Relaxed structures: CdI2 on HfS2

In the stack, the two sheets are strained by up to about 3% to share a cell.

The stack (Cd3Hf4I6S8), relaxed in r2SCAN+rVV10:
21
Lattice="7.3114 0 0 -3.6557 6.3319 0 0 0 23.8903" pbc="T T F"
S 0.001 2.112 7.015
S 3.655 2.111 7.015
S -1.828 5.276 7.014
S 1.827 5.276 7.015
Hf -1.828 3.167 8.437
Hf 1.827 3.166 8.437
Hf -3.655 6.331 8.438
Hf 0 6.331 8.438
S 1.829 1.05 9.858
S 5.486 1.061 9.852
S 0.001 4.222 9.869
S 3.651 4.221 9.863
I 5.182 0.162 13.432
I 1.527 2.287 13.426
I -2.123 4.393 13.422
Cd 0.311 0.17 15.166
Cd 3.965 2.281 15.165
Cd 0.31 4.391 15.163
I 2.747 0.171 16.9
I -0.909 2.28 16.9
I 2.748 4.391 16.901
